Relaxed structures from a DFT study of Zn on Ru's site at the I2 stacking fault on (0001) in Ru (P63/mmc)

They can include metastable forms and reference structures, such as a clean host or a free molecule. Learned potentials proposed many of the starting structures, and made any amorphous part.

A guest at one site (Ru143Zn), relaxed in r2SCAN:
144
Lattice="8.1128 -4.6839 0 0 9.3679 0 -1.3521 -0.7807 25.6536" pbc="T T T"
Ru 6.763 -3.903 2.086
Ru 2.706 -1.56 2.084
Ru 5.411 -1.561 2.089
Ru 1.353 0.781 2.1
Ru 4.057 0.782 2.086
Ru 6.762 0.782 2.089
Ru 0.001 3.123 2.084
Ru 2.705 3.122 2.086
Ru 5.408 3.123 2.087
Ru 1.354 5.466 2.089
Ru 4.058 5.465 2.089
Ru 0.002 7.809 2.086
Ru 4.06 -2.341 4.221
Ru 6.764 -2.34 4.23
Ru 0.003 0.002 4.22
Ru 2.709 0.002 4.221
Ru 5.413 0.002 4.219
Ru 1.356 2.345 4.221
Ru 4.059 2.343 4.231
Ru 6.763 2.343 4.22
Ru 0.003 4.687 4.221
Ru 2.708 4.687 4.219
Ru 5.41 4.685 4.22
Ru 1.356 7.028 4.23
Ru 6.763 -3.905 6.356
Ru 2.706 -1.559 6.355
Ru 5.413 -1.564 6.369
Ru 1.352 0.781 6.362
Ru 4.056 0.778 6.358
Ru 6.761 0.781 6.358
Ru 0.002 3.123 6.355
Ru 2.702 3.124 6.358
Ru 5.405 3.121 6.366
Ru 1.353 5.47 6.369
Ru 4.057 5.465 6.358
Ru 0 7.809 6.356
Ru 4.06 -2.342 8.467
Ru 6.772 -2.347 8.481
Ru 0.006 0.003 8.46
Ru 2.699 0.005 8.462
Ru 5.413 0 8.466
Ru 1.354 2.335 8.462
Ru 4.049 2.338 8.479
Ru 6.761 2.343 8.466
Ru 0.002 4.687 8.467
Ru 2.706 4.688 8.466
Ru 5.409 4.684 8.466
Ru 1.354 7.039 8.481
Ru 6.698 -3.92 10.613
Ru 2.734 -1.607 10.612
Ru 5.398 -1.565 10.604
Ru 4.101 0.763 10.614
Ru 6.751 0.776 10.595
Ru 5.401 3.119 10.604
Ru -0.025 3.171 10.612
Ru 2.711 3.17 10.614
Ru 1.343 5.457 10.604
Ru 4.048 5.459 10.595
Ru -0.046 7.761 10.613
Zn 1.347 0.778 10.677
Ru 5.438 -3.11 12.841
Ru 4.05 -0.768 12.824
Ru 6.771 -0.795 12.839
Ru 5.398 1.573 12.839
Ru 1.359 3.891 12.824
Ru 4.061 3.889 12.839
Ru 6.784 3.917 12.826
Ru 0.025 6.264 12.841
Ru 2.697 6.261 12.839
Ru 1.359 -0.82 12.861
Ru -0.03 1.587 12.861
Ru 2.748 1.587 12.86
Ru 4.056 -2.343 14.971
Ru 6.76 -2.343 14.963
Ru 0 0 14.968
Ru 2.703 0 14.967
Ru 5.408 -0.002 14.973
Ru 1.351 2.341 14.967
Ru 4.054 2.34 14.963
Ru 6.758 2.34 14.972
Ru -0.001 4.685 14.971
Ru 2.702 4.684 14.973
Ru 5.406 4.682 14.972
Ru 1.351 7.026 14.963
Ru 5.408 -3.123 17.084
Ru 1.352 -0.779 17.086
Ru 4.055 -0.78 17.077
Ru 6.761 -0.78 17.083
Ru 0.002 1.56 17.086
Ru 2.702 1.56 17.087
Ru 5.409 1.561 17.083
Ru 1.352 3.901 17.077
Ru 4.056 3.904 17.083
Ru 6.762 3.904 17.077
Ru 0 6.245 17.084
Ru 2.705 6.245 17.083
Ru 4.054 -2.344 19.223
Ru 6.757 -2.344 19.218
Ru -0.005 -0.003 19.225
Ru 2.702 -0.002 19.223
Ru 5.405 -0.003 19.224
Ru 1.349 2.341 19.223
Ru 4.053 2.34 19.217
Ru 6.757 2.341 19.223
Ru -0.003 4.683 19.223
Ru 2.7 4.682 19.224
Ru 5.406 4.681 19.223
Ru 1.349 7.024 19.218
Ru 5.407 -3.123 21.357
Ru 1.351 -0.782 21.357
Ru 4.055 -0.782 21.351
Ru 6.759 -0.782 21.354
Ru -0.001 1.561 21.357
Ru 2.704 1.561 21.358
Ru 5.407 1.56 21.354
Ru 1.351 3.903 21.351
Ru 4.054 3.902 21.354
Ru 6.759 3.903 21.353
Ru -0.001 6.245 21.357
Ru 2.703 6.244 21.354
Ru 4.055 -2.343 23.485
Ru 6.758 -2.343 23.481
Ru -0.003 -0.002 23.487
Ru 2.703 -0.001 23.484
Ru 5.405 -0.002 23.486
Ru 1.35 2.341 23.484
Ru 4.055 2.341 23.481
Ru 6.759 2.341 23.484
Ru -0.002 4.683 23.485
Ru 2.701 4.682 23.486
Ru 5.406 4.683 23.484
Ru 1.35 7.024 23.481
Ru 5.411 -3.122 25.615
Ru -1.35 -0.779 25.608
Ru 1.354 -0.779 25.61
Ru 4.059 -0.779 25.612
Ru 6.762 -0.78 25.614
Ru 0.002 1.562 25.61
Ru 2.706 1.562 25.616
Ru 5.411 1.562 25.614
Ru 1.354 3.905 25.612
Ru 4.058 3.905 25.614
Ru 0.002 6.247 25.615
Ru 2.706 6.246 25.614

A guest at one site (Ru143Zn), relaxed in r2SCAN:
144
Lattice="8.1128 -4.6839 0 0 9.3679 0 -1.3521 -0.7807 25.6536" pbc="T T T"
Ru 6.761 -3.902 2.089
Ru 2.704 -1.559 2.096
Ru 5.41 -1.56 2.086
Ru 1.355 0.782 2.088
Ru 4.059 0.782 2.084
Ru 6.762 0.782 2.084
Ru 0.002 3.121 2.096
Ru 2.706 3.124 2.084
Ru 5.412 3.125 2.097
Ru 1.354 5.465 2.086
Ru 4.058 5.465 2.084
Ru 0.001 7.806 2.089
Ru 4.059 -2.339 4.227
Ru 6.763 -2.335 4.214
Ru 0.004 0.002 4.235
Ru 2.712 0.002 4.215
Ru 5.412 0.002 4.22
Ru 1.358 2.348 4.215
Ru 4.061 2.345 4.226
Ru 6.762 2.339 4.217
Ru 0.004 4.685 4.227
Ru 2.708 4.686 4.22
Ru 5.407 4.687 4.217
Ru 1.359 7.025 4.214
Ru 6.766 -3.907 6.326
Ru 1.35 0.779 6.328
Ru 0 7.813 6.326
Ru 2.699 -1.559 6.36
Ru 5.408 -1.559 6.359
Ru 4.059 0.781 6.359
Ru 6.76 0.779 6.36
Ru 0 3.117 6.36
Ru 2.705 3.125 6.359
Ru 5.414 3.126 6.362
Ru 1.354 5.463 6.359
Ru 4.055 5.465 6.36
Ru 4.058 -2.34 8.472
Ru 6.764 -2.331 8.473
Zn 0.001 0.001 8.521
Ru 2.715 -0.006 8.474
Ru 5.411 0.001 8.474
Ru 4.058 2.343 8.471
Ru 6.753 2.341 8.475
Ru 1.352 2.355 8.474
Ru 0.002 4.685 8.472
Ru 2.706 4.685 8.474
Ru 5.404 4.678 8.475
Ru 1.364 7.023 8.473
Ru 2.688 -1.565 10.598
Ru 5.4 -1.577 10.607
Ru 4.039 0.786 10.607
Ru 6.764 0.779 10.608
Ru -0.012 3.11 10.598
Ru 2.7 3.105 10.607
Ru 5.402 3.119 10.598
Ru 1.334 5.465 10.607
Ru 4.057 5.469 10.608
Ru 6.71 -3.881 10.665
Ru 1.392 0.804 10.668
Ru -0.006 7.751 10.665
Ru 5.423 -3.126 12.814
Ru 1.351 -0.77 12.834
Ru 4.074 -0.776 12.844
Ru 6.765 -0.766 12.842
Ru 0.009 1.554 12.834
Ru 2.697 1.557 12.81
Ru 5.414 1.558 12.842
Ru 1.365 3.916 12.844
Ru 4.056 3.91 12.842
Ru 6.777 3.913 12.838
Ru 2.719 6.241 12.842
Ru 0.004 6.26 12.814
Ru 4.049 -2.34 14.975
Ru 6.755 -2.343 14.974
Ru -0.001 -0.001 14.976
Ru 2.704 0 14.973
Ru 5.407 -0.001 14.964
Ru 1.352 2.342 14.973
Ru 4.058 2.343 14.976
Ru 6.76 2.339 14.973
Ru -0.002 4.677 14.975
Ru 2.702 4.683 14.964
Ru 5.406 4.685 14.973
Ru 1.348 7.022 14.974
Ru 5.407 -3.122 17.081
Ru 1.352 -0.782 17.082
Ru 4.056 -0.781 17.088
Ru 6.76 -0.781 17.087
Ru -0.001 1.562 17.082
Ru 2.705 1.562 17.079
Ru 5.408 1.56 17.085
Ru 1.352 3.903 17.088
Ru 4.055 3.903 17.085
Ru 6.758 3.902 17.085
Ru 0 6.244 17.081
Ru 2.704 6.244 17.087
Ru 4.052 -2.344 19.222
Ru 6.757 -2.346 19.225
Ru -0.005 -0.003 19.219
Ru 2.7 -0.001 19.221
Ru 5.405 -0.002 19.214
Ru 1.349 2.339 19.221
Ru 4.054 2.341 19.224
Ru 6.758 2.341 19.223
Ru -0.003 4.681 19.222
Ru 2.7 4.682 19.214
Ru 5.406 4.682 19.223
Ru 1.347 7.025 19.225
Ru 5.407 -3.122 21.352
Ru 1.351 -0.781 21.355
Ru 4.056 -0.781 21.357
Ru 6.758 -0.782 21.355
Ru -0.001 1.561 21.355
Ru 2.703 1.561 21.352
Ru 5.407 1.56 21.355
Ru 1.351 3.903 21.357
Ru 4.054 3.903 21.355
Ru 6.76 3.903 21.363
Ru -0.001 6.243 21.352
Ru 2.702 6.244 21.355
Ru 4.054 -2.343 23.485
Ru 6.758 -2.343 23.486
Ru -0.002 -0.001 23.479
Ru 2.703 -0.001 23.484
Ru 5.407 -0.001 23.482
Ru 1.351 2.341 23.484
Ru 4.055 2.341 23.487
Ru 6.759 2.341 23.48
Ru -0.002 4.682 23.485
Ru 2.702 4.683 23.482
Ru 5.407 4.683 23.48
Ru 1.35 7.024 23.486
Ru 2.705 -3.121 25.613
Ru 5.411 -3.122 25.607
Ru -1.349 -0.779 25.622
Ru 1.353 -0.779 25.608
Ru 4.059 -0.779 25.614
Ru 0.002 1.561 25.608
Ru 2.708 1.563 25.611
Ru 5.412 1.564 25.608
Ru -1.35 3.903 25.613
Ru 1.355 3.905 25.614
Ru 4.06 3.905 25.608
Ru 0.002 6.247 25.607

A guest at one site (Ru143Zn), relaxed in r2SCAN:
144
Lattice="8.1128 -4.6839 0 0 9.3679 0 -1.3521 -0.7807 25.6536" pbc="T T T"
Ru 6.758 -3.902 2.084
Ru 2.707 -1.564 2.082
Ru 5.412 -1.561 2.091
Ru 1.354 0.782 2.099
Ru 4.063 0.782 2.083
Ru 6.762 0.782 2.086
Ru -0.001 3.126 2.082
Ru 2.709 3.127 2.083
Ru 5.409 3.123 2.09
Ru 1.354 5.467 2.091
Ru 4.058 5.465 2.086
Ru 0 7.804 2.084
Ru 4.063 -2.34 4.219
Ru 6.768 -2.341 4.226
Ru 0.001 0.001 4.187
Ru 2.71 0.001 4.186
Ru 5.414 0 4.22
Ru 1.356 2.346 4.186
Ru 4.058 2.343 4.227
Ru 6.761 2.344 4.219
Ru 0.005 4.688 4.219
Ru 2.707 4.688 4.22
Ru 5.411 4.683 4.219
Ru 1.357 7.031 4.226
Zn 1.353 0.781 6.339
Ru 6.746 -3.898 6.362
Ru 2.708 -1.577 6.364
Ru 5.407 -1.561 6.363
Ru 4.07 0.786 6.362
Ru 6.761 0.781 6.363
Ru -0.012 3.133 6.364
Ru 2.715 3.132 6.362
Ru 5.41 3.124 6.364
Ru 1.352 5.463 6.363
Ru 4.056 5.465 6.363
Ru -0.003 7.791 6.362
Ru 4.062 -2.343 8.478
Ru 6.765 -2.342 8.472
Ru 0.008 0.005 8.504
Ru 2.695 0.007 8.507
Ru 5.413 -0.003 8.478
Ru 1.354 2.331 8.507
Ru 4.056 2.342 8.471
Ru 6.758 2.341 8.478
Ru 0.002 4.69 8.478
Ru 2.704 4.689 8.478
Ru 5.407 4.682 8.478
Ru 1.354 7.029 8.472
Ru 6.747 -3.921 10.613
Ru 2.708 -1.565 10.616
Ru 5.397 -1.564 10.602
Ru 1.339 0.773 10.598
Ru 4.056 0.762 10.612
Ru 6.749 0.773 10.611
Ru -0.001 3.128 10.616
Ru 2.688 3.132 10.612
Ru 5.403 3.119 10.607
Ru 1.344 5.456 10.602
Ru 4.044 5.458 10.611
Ru -0.022 7.804 10.613
Ru 5.422 -3.118 12.84
Ru 1.362 -0.788 12.845
Ru 4.061 -0.774 12.834
Ru 6.773 -0.779 12.839
Ru -0.001 1.573 12.845
Ru 2.724 1.573 12.847
Ru 5.412 1.567 12.838
Ru 1.36 3.904 12.834
Ru 4.063 3.903 12.838
Ru 6.772 3.91 12.835
Ru 0.011 6.254 12.84
Ru 2.712 6.255 12.839
Ru 4.055 -2.343 14.973
Ru 6.759 -2.343 14.971
Ru -0.001 0 14.972
Ru 2.703 -0.001 14.969
Ru 5.407 -0.001 14.974
Ru 1.351 2.341 14.969
Ru 4.056 2.342 14.972
Ru 6.759 2.34 14.972
Ru -0.002 4.683 14.973
Ru 2.702 4.684 14.974
Ru 5.406 4.683 14.972
Ru 1.351 7.025 14.971
Ru 5.408 -3.124 17.085
Ru 1.351 -0.78 17.084
Ru 4.056 -0.78 17.082
Ru 6.76 -0.78 17.083
Ru 0 1.56 17.084
Ru 2.703 1.561 17.084
Ru 5.409 1.56 17.083
Ru 1.352 3.903 17.082
Ru 4.056 3.904 17.083
Ru 6.762 3.904 17.082
Ru -0.001 6.246 17.085
Ru 2.704 6.244 17.083
Ru 4.054 -2.343 19.222
Ru 6.757 -2.343 19.22
Ru -0.004 -0.003 19.229
Ru 2.702 -0.002 19.221
Ru 5.404 -0.003 19.223
Ru 1.349 2.341 19.221
Ru 4.054 2.34 19.219
Ru 6.757 2.341 19.222
Ru -0.002 4.682 19.222
Ru 2.7 4.682 19.223
Ru 5.406 4.681 19.222
Ru 1.349 7.024 19.22
Ru 5.407 -3.123 21.356
Ru 1.351 -0.781 21.352
Ru 4.055 -0.781 21.355
Ru 6.759 -0.781 21.355
Ru -0.001 1.561 21.352
Ru 2.704 1.561 21.356
Ru 5.407 1.561 21.355
Ru 1.351 3.903 21.355
Ru 4.055 3.903 21.355
Ru 6.76 3.903 21.353
Ru -0.001 6.244 21.356
Ru 2.703 6.244 21.355
Ru 4.055 -2.343 23.484
Ru 6.759 -2.344 23.478
Ru -0.001 -0.001 23.493
Ru 2.701 -0.001 23.479
Ru 5.407 -0.001 23.484
Ru 1.35 2.34 23.479
Ru 4.054 2.341 23.483
Ru 6.759 2.342 23.479
Ru -0.002 4.684 23.484
Ru 2.702 4.683 23.484
Ru 5.408 4.682 23.479
Ru 1.35 7.025 23.478
Ru 2.707 -3.122 25.61
Ru 5.412 -3.122 25.618
Ru -1.351 -0.78 25.611
Ru 1.356 -0.78 25.612
Ru 4.059 -0.779 25.61
Ru 0.002 1.564 25.612
Ru 2.705 1.562 25.617
Ru 5.411 1.562 25.61
Ru -1.351 3.905 25.61
Ru 1.355 3.905 25.61
Ru 4.058 3.905 25.61
Ru 0.003 6.248 25.618

A guest at one site (Ru143Zn), relaxed in r2SCAN:
144
Lattice="8.1128 -4.6839 0 0 9.3679 0 -1.3521 -0.7807 25.6536" pbc="T T T"
Ru 6.747 -3.896 2.089
Ru 2.708 -1.577 2.089
Ru 5.407 -1.559 2.089
Zn 1.354 0.781 2.093
Ru 4.072 0.787 2.089
Ru 6.762 0.782 2.089
Ru -0.011 3.134 2.089
Ru 2.717 3.133 2.089
Ru 5.412 3.125 2.088
Ru 1.353 5.463 2.089
Ru 4.058 5.465 2.089
Ru -0.001 7.791 2.089
Ru 4.062 -2.34 4.226
Ru 6.768 -2.341 4.219
Ru 5.413 0 4.227
Ru 4.057 2.342 4.219
Ru 6.762 2.344 4.227
Ru 0.004 4.688 4.226
Ru 2.707 4.688 4.227
Ru 5.411 4.684 4.227
Ru 1.357 7.032 4.219
Ru 0.001 0.001 4.258
Ru 2.709 0.001 4.259
Ru 1.356 2.345 4.259
Ru 6.758 -3.902 6.368
Ru 2.706 -1.565 6.37
Ru 5.411 -1.563 6.358
Ru 1.353 0.781 6.352
Ru 4.061 0.782 6.368
Ru 6.761 0.781 6.366
Ru -0.002 3.126 6.37
Ru 2.708 3.126 6.368
Ru 5.407 3.122 6.359
Ru 1.352 5.467 6.358
Ru 4.057 5.465 6.366
Ru 0 7.803 6.368
Ru 4.059 -2.341 8.477
Ru 6.763 -2.341 8.47
Ru 0.001 0.001 8.476
Ru 2.706 0.001 8.477
Ru 5.41 0.001 8.478
Ru 1.354 2.343 8.477
Ru 4.058 2.343 8.47
Ru 6.763 2.343 8.478
Ru 0.002 4.686 8.477
Ru 2.706 4.685 8.478
Ru 5.411 4.685 8.478
Ru 1.354 7.028 8.47
Ru 6.754 -3.912 10.613
Ru 2.698 -1.566 10.615
Ru 5.399 -1.564 10.608
Ru 1.342 0.775 10.598
Ru 4.05 0.772 10.613
Ru 6.751 0.775 10.606
Ru -0.007 3.119 10.615
Ru 2.694 3.121 10.613
Ru 5.401 3.118 10.611
Ru 1.345 5.458 10.608
Ru 4.046 5.459 10.606
Ru -0.011 7.805 10.613
Ru 5.42 -3.118 12.841
Ru 1.364 -0.781 12.838
Ru 4.064 -0.777 12.833
Ru 6.772 -0.778 12.837
Ru 0.006 1.571 12.838
Ru 2.715 1.567 12.841
Ru 5.414 1.568 12.835
Ru 1.359 3.908 12.833
Ru 4.065 3.905 12.835
Ru 6.767 3.907 12.833
Ru 0.01 6.253 12.841
Ru 2.712 6.254 12.837
Ru 4.055 -2.343 14.97
Ru 6.76 -2.343 14.969
Ru -0.002 -0.001 14.974
Ru 2.703 0 14.97
Ru 5.406 -0.002 14.971
Ru 1.351 2.341 14.97
Ru 4.054 2.341 14.969
Ru 6.759 2.341 14.969
Ru -0.001 4.683 14.97
Ru 2.702 4.683 14.971
Ru 5.407 4.683 14.969
Ru 1.351 7.026 14.969
Ru 5.408 -3.123 17.083
Ru 1.351 -0.78 17.079
Ru 4.056 -0.781 17.081
Ru 6.759 -0.78 17.082
Ru 0 1.56 17.079
Ru 2.703 1.561 17.084
Ru 5.409 1.56 17.082
Ru 1.352 3.903 17.081
Ru 4.055 3.904 17.082
Ru 6.761 3.903 17.078
Ru -0.001 6.245 17.083
Ru 2.704 6.244 17.082
Ru 4.054 -2.344 19.22
Ru 6.757 -2.345 19.215
Ru -0.003 -0.002 19.234
Ru 2.7 -0.002 19.216
Ru 5.405 -0.002 19.221
Ru 1.348 2.339 19.216
Ru 4.052 2.339 19.218
Ru 6.758 2.341 19.216
Ru -0.003 4.683 19.22
Ru 2.701 4.682 19.221
Ru 5.407 4.682 19.216
Ru 1.348 7.024 19.215
Ru 5.408 -3.124 21.361
Ru 1.352 -0.782 21.353
Ru 4.056 -0.781 21.351
Ru 6.758 -0.781 21.352
Ru -0.001 1.562 21.353
Ru 2.702 1.56 21.361
Ru 5.407 1.559 21.352
Ru 1.352 3.903 21.351
Ru 4.054 3.903 21.352
Ru 6.758 3.902 21.353
Ru -0.002 6.245 21.361
Ru 2.703 6.243 21.352
Ru 4.056 -2.344 23.488
Ru 6.756 -2.34 23.476
Ru -0.002 -0.001 23.492
Ru 2.706 -0.001 23.477
Ru 5.406 -0.002 23.483
Ru 1.353 2.344 23.477
Ru 4.053 2.34 23.487
Ru 6.757 2.337 23.478
Ru -0.002 4.685 23.488
Ru 2.702 4.683 23.483
Ru 5.403 4.683 23.478
Ru 1.351 7.021 23.476
Ru 2.709 -3.122 25.61
Ru 5.415 -3.123 25.617
Ru 1.354 -0.779 25.579
Ru 4.06 -0.781 25.61
Ru 0.002 1.562 25.579
Ru 2.703 1.561 25.616
Ru 5.408 1.562 25.61
Ru -1.349 3.907 25.61
Ru 1.353 3.906 25.61
Ru 4.057 3.903 25.61
Ru 6.762 3.904 25.579
Ru 0.003 6.251 25.617

A guest at one site (Ru143Zn), relaxed in r2SCAN:
144
Lattice="8.1128 -4.6839 0 0 9.3679 0 -1.3521 -0.7807 25.6536" pbc="T T T"
Ru 6.762 -3.902 2.125
Ru 2.702 -1.559 2.085
Ru 5.407 -1.56 2.092
Ru 1.354 0.782 2.124
Ru 4.059 0.784 2.093
Ru 6.763 0.779 2.093
Ru 0.001 3.12 2.085
Ru 2.709 3.123 2.093
Ru 5.412 3.125 2.084
Ru 1.352 5.463 2.092
Ru 4.057 5.468 2.093
Ru 0.002 7.807 2.125
Ru 4.058 -2.339 4.219
Ru 6.763 -2.336 4.231
Ru 0.003 0.002 4.212
Ru 2.712 0.002 4.229
Ru 5.412 0.002 4.225
Ru 1.357 2.348 4.229
Ru 4.062 2.345 4.222
Ru 6.761 2.34 4.229
Ru 0.003 4.684 4.219
Ru 2.708 4.686 4.225
Ru 5.407 4.686 4.229
Ru 1.358 7.024 4.231
Ru 6.76 -3.903 6.364
Ru 2.704 -1.56 6.357
Ru 5.409 -1.56 6.365
Ru 1.353 0.781 6.364
Ru 4.058 0.78 6.365
Ru 6.76 0.78 6.366
Ru 0.001 3.122 6.357
Ru 2.704 3.124 6.365
Ru 5.41 3.124 6.357
Ru 1.354 5.464 6.365
Ru 4.056 5.464 6.366
Ru 0 7.806 6.364
Ru 4.056 -2.341 8.475
Ru 6.762 -2.342 8.48
Ru 0.001 0.001 8.467
Ru 2.705 0.001 8.479
Ru 5.41 0.001 8.475
Ru 1.353 2.342 8.479
Ru 4.059 2.344 8.476
Ru 6.763 2.344 8.479
Ru 0.001 4.683 8.475
Ru 2.706 4.685 8.475
Ru 5.411 4.685 8.479
Ru 1.353 7.027 8.48
Ru 6.749 -3.906 10.611
Ru 2.694 -1.566 10.606
Ru 5.4 -1.567 10.606
Ru 1.346 0.777 10.614
Ru 4.047 0.776 10.607
Ru 6.753 0.777 10.609
Ru -0.009 3.117 10.606
Ru 2.696 3.117 10.607
Ru 5.398 3.117 10.605
Ru 1.343 5.46 10.606
Ru 4.049 5.46 10.609
Ru -0.008 7.798 10.611
Ru 5.416 -3.118 12.834
Ru 1.36 -0.774 12.835
Ru 4.067 -0.774 12.839
Ru 6.768 -0.773 12.838
Ru 0.009 1.565 12.835
Ru 2.709 1.564 12.833
Ru 5.418 1.564 12.837
Ru 1.364 3.909 12.839
Ru 4.064 3.91 12.837
Ru 6.773 3.911 12.847
Ru 0.007 6.249 12.834
Ru 2.715 6.247 12.838
Ru 4.054 -2.342 14.97
Ru 6.759 -2.343 14.97
Ru -0.002 -0.001 14.967
Ru 2.703 -0.001 14.97
Ru 5.407 -0.001 14.969
Ru 1.351 2.341 14.97
Ru 4.056 2.342 14.971
Ru 6.759 2.342 14.966
Ru -0.001 4.682 14.97
Ru 2.703 4.683 14.969
Ru 5.408 4.683 14.966
Ru 1.351 7.025 14.97
Ru 5.409 -3.123 17.076
Ru 1.351 -0.781 17.077
Ru 4.056 -0.781 17.082
Ru 6.76 -0.782 17.082
Ru -0.001 1.56 17.077
Ru 2.705 1.562 17.08
Ru 5.409 1.562 17.078
Ru 1.352 3.903 17.082
Ru 4.057 3.903 17.078
Ru 6.761 3.903 17.092
Ru 0 6.245 17.076
Ru 2.703 6.245 17.082
Ru 4.053 -2.343 19.218
Ru 6.757 -2.346 19.227
Ru -0.002 -0.001 19.22
Ru 2.701 -0.002 19.218
Ru 5.405 -0.002 19.218
Ru 1.349 2.34 19.218
Ru 4.055 2.341 19.227
Ru 6.757 2.338 19.219
Ru -0.003 4.682 19.218
Ru 2.7 4.682 19.218
Ru 5.404 4.683 19.219
Ru 1.347 7.025 19.227
Ru 5.406 -3.119 21.348
Ru 1.355 -0.782 21.348
Ru 0 1.565 21.348
Ru 5.405 1.556 21.35
Ru 4.05 3.902 21.35
Ru 0.001 6.241 21.348
Ru 4.055 -0.781 21.351
Ru 6.759 -0.783 21.359
Ru 2.704 1.561 21.358
Ru 1.351 3.903 21.351
Ru 6.759 3.902 21.363
Ru 2.701 6.246 21.359
Ru -0.002 -0.001 23.45
Ru 6.759 2.342 23.449
Ru 5.408 4.682 23.449
Ru 4.052 -2.342 23.481
Ru 6.758 -2.348 23.487
Ru 2.704 0 23.481
Ru 5.406 -0.004 23.481
Ru 1.352 2.341 23.481
Ru 4.057 2.343 23.488
Ru -0.003 4.68 23.481
Ru 2.7 4.684 23.481
Ru 1.345 7.026 23.487
Ru 2.708 -3.122 25.613
Ru 5.408 -3.105 25.613
Zn -1.351 -0.78 25.616
Ru 1.37 -0.785 25.613
Ru 4.059 -0.779 25.613
Ru 0.005 1.579 25.613
Ru 2.705 1.561 25.613
Ru 5.399 1.553 25.613
Ru -1.35 3.907 25.613
Ru 1.355 3.904 25.613
Ru 4.045 3.9 25.613
Ru 0.015 6.236 25.613
